Relaxed surfaces of ZrCu2As2 (P63/mmc)

Miller indices refer to the conventional cell with roughly a = 3.9 Å, c = 13.3 Å. A slab's termination, or an adsorbate's site, needn't be the most stable one. Unless it was free, the lattice is the bulk crystal's, which may come from another functional.

A (0001) slab (4 As, 4 Cu and 2 Zr atoms), relaxed in RPBE:
10
Lattice="4.0183 0 0 -2.0091 3.4799 0 0 0 25.9337" pbc="T T F"
As 0 2.32 7.868
Cu 2.009 1.16 8.18
Zr 0 0 9.78
As 0 2.32 11.412
Cu 2.009 1.16 11.992
Cu 0 2.32 13.942
As 2.009 1.16 14.522
Zr 0 0 16.154
Cu 0 2.32 17.754
As 2.009 1.16 18.066

A (0001) slab with H added as an adsorbate (12 As, 12 Cu, 1 H and 6 Zr atoms), relaxed in RPBE with the first 15 atoms held:
31
Lattice="0 6.9599 0 -6.0274 3.4799 0 0 0 25.9337" pbc="T T F"
As -4.018 2.32 6.618
As 0 2.32 6.618
As -2.009 5.8 6.618
Cu -2.009 1.16 6.93
Cu -4.018 4.64 6.93
Cu 0 4.64 6.93
Zr 0 0 8.53
Zr -2.009 3.48 8.53
Zr -4.018 6.96 8.53
As -4.018 2.32 10.162
As 0 2.32 10.162
As -2.009 5.8 10.162
Cu -2.009 1.16 10.742
Cu -4.018 4.64 10.742
Cu 0 4.64 10.742
Cu -4.018 2.343 12.7
Cu -6.007 5.788 12.7
Cu -2.029 5.788 12.7
As -2.009 1.16 13.263
As 0 4.64 13.263
As -4.018 4.64 13.39
Zr -1.96 3.452 14.896
Zr -0.049 6.932 14.896
Zr -4.018 7.016 14.896
Cu -0.009 2.325 16.498
Cu -2 5.805 16.498
Cu -4.018 9.269 16.498
As -2.009 1.16 16.839
As -4.018 4.64 16.797
As 0 4.64 16.839
H -4.018 4.64 18.333

A (0001) slab with CO added as an adsorbate (12 As, 1 C, 12 Cu, 1 O and 6 Zr atoms), relaxed in RPBE with the first 15 atoms held:
32
Lattice="0 6.9599 0 -6.0274 3.4799 0 0 0 25.9337" pbc="T T F"
As -4.018 2.32 6.618
As 0 2.32 6.618
As -2.009 5.8 6.618
Cu -2.009 1.16 6.93
Cu -4.018 4.64 6.93
Cu 0 4.64 6.93
Zr 0 0 8.53
Zr -2.009 3.48 8.53
Zr -4.018 6.96 8.53
As -4.018 2.32 10.162
As 0 2.32 10.162
As -2.009 5.8 10.162
Cu -2.009 1.16 10.742
Cu -4.018 4.64 10.742
Cu 0 4.64 10.742
Cu -4.017 2.324 12.683
Cu 0 2.323 12.721
Cu -2.009 5.803 12.683
As -4.007 4.637 13.277
As 0 4.656 13.276
As -2.02 8.116 13.277
Zr 0 0.053 14.943
Zr -1.964 3.458 14.942
Zr -4.062 6.938 14.942
Cu -4.018 2.324 16.603
Cu -2.009 5.804 16.603
As -1.932 1.208 16.676
As 0 4.556 16.676
As -4.095 4.688 16.675
Cu 0 2.325 17.713
C -6.025 5.786 19.567
O -6.022 5.764 20.715

A (0001) slab with CO added as an adsorbate (12 As, 1 C, 12 Cu, 1 O and 6 Zr atoms), relaxed in RPBE with the first 15 atoms held:
32
Lattice="0 6.9599 0 -6.0274 3.4799 0 0 0 25.9337" pbc="T T F"
As -4.018 2.32 6.618
As 0 2.32 6.618
As -2.009 5.8 6.618
Cu -2.009 1.16 6.93
Cu -4.018 4.64 6.93
Cu 0 4.64 6.93
Zr 0 0 8.53
Zr -2.009 3.48 8.53
Zr -4.018 6.96 8.53
As -4.018 2.32 10.162
As 0 2.32 10.162
As -2.009 5.8 10.162
Cu -2.009 1.16 10.742
Cu -4.018 4.64 10.742
Cu 0 4.64 10.742
Cu -0.001 2.319 12.699
Cu -2.01 5.799 12.699
Cu -4.019 9.279 12.699
As -4.019 4.639 13.278
As -0.001 4.639 13.278
As -2.01 8.119 13.278
Zr -2.01 3.479 14.91
Zr -4.019 6.959 14.91
Zr -0.001 6.959 14.91
Cu -0.001 2.319 16.512
Cu -2.01 5.799 16.512
Cu -4.019 9.279 16.513
As -4.019 4.639 16.829
As -0.001 4.639 16.828
As -2.01 8.119 16.828
C -5.379 3.179 21.159
O -0.342 0.225 21.359

A (0001) slab (12 As, 12 Cu and 6 Zr atoms), relaxed in RPBE with the first 15 atoms held:
30
Lattice="0 6.9599 0 -6.0274 3.4799 0 0 0 25.9337" pbc="T T F"
As -4.018 2.32 6.618
As 0 2.32 6.618
As -2.009 5.8 6.618
Cu -2.009 1.16 6.93
Cu -4.018 4.64 6.93
Cu 0 4.64 6.93
Zr 0 0 8.53
Zr -2.009 3.48 8.53
Zr -4.018 6.96 8.53
As -4.018 2.32 10.162
As 0 2.32 10.162
As -2.009 5.8 10.162
Cu -2.009 1.16 10.742
Cu -4.018 4.64 10.742
Cu 0 4.64 10.742
Cu -4.018 2.321 12.7
Cu 0 2.321 12.701
Cu -2.009 5.801 12.7
As -2.01 1.16 13.278
As -4.017 4.64 13.278
As 0 4.642 13.278
Zr 0 0.003 14.91
Zr -2.007 3.479 14.91
Zr -4.02 6.959 14.91
Cu -4.018 2.32 16.512
Cu 0 2.32 16.517
Cu -2.009 5.8 16.512
As -4.018 4.64 16.828
As 0 4.641 16.828
As -2.01 8.119 16.829
